Relaxed crystal structures

V3Sn (Cmcm), relaxed in PBEsol:
{"group": "Cmcm", "cell": {"a": 5.455, "b": 9.903, "c": 4.436}, "sites": [["V", "4c", 0, 0.1624, 0.25], ["V", "8g", 0.2184, 0.9299, 0.25], ["Sn", "4c", 0, 0.6673, 0.25]]}

HgCd3 (P63/mmc), relaxed in r2SCAN:
{"group": "P6_3/mmc", "cell": {"a": 5.963, "c": 5.807}, "sites": [["Hg", "2c", "1/3", "2/3", 0.25], ["Cd", "6h", 0.833, 0.666, 0.25]]}

Y3Al (P63/mmc), relaxed in r2SCAN:
{"group": "P6_3/mmc", "cell": {"a": 6.812, "c": 5.494}, "sites": [["Y", "6h", 0.8266, 0.6532, 0.25], ["Al", "2c", "1/3", "2/3", 0.25]]}
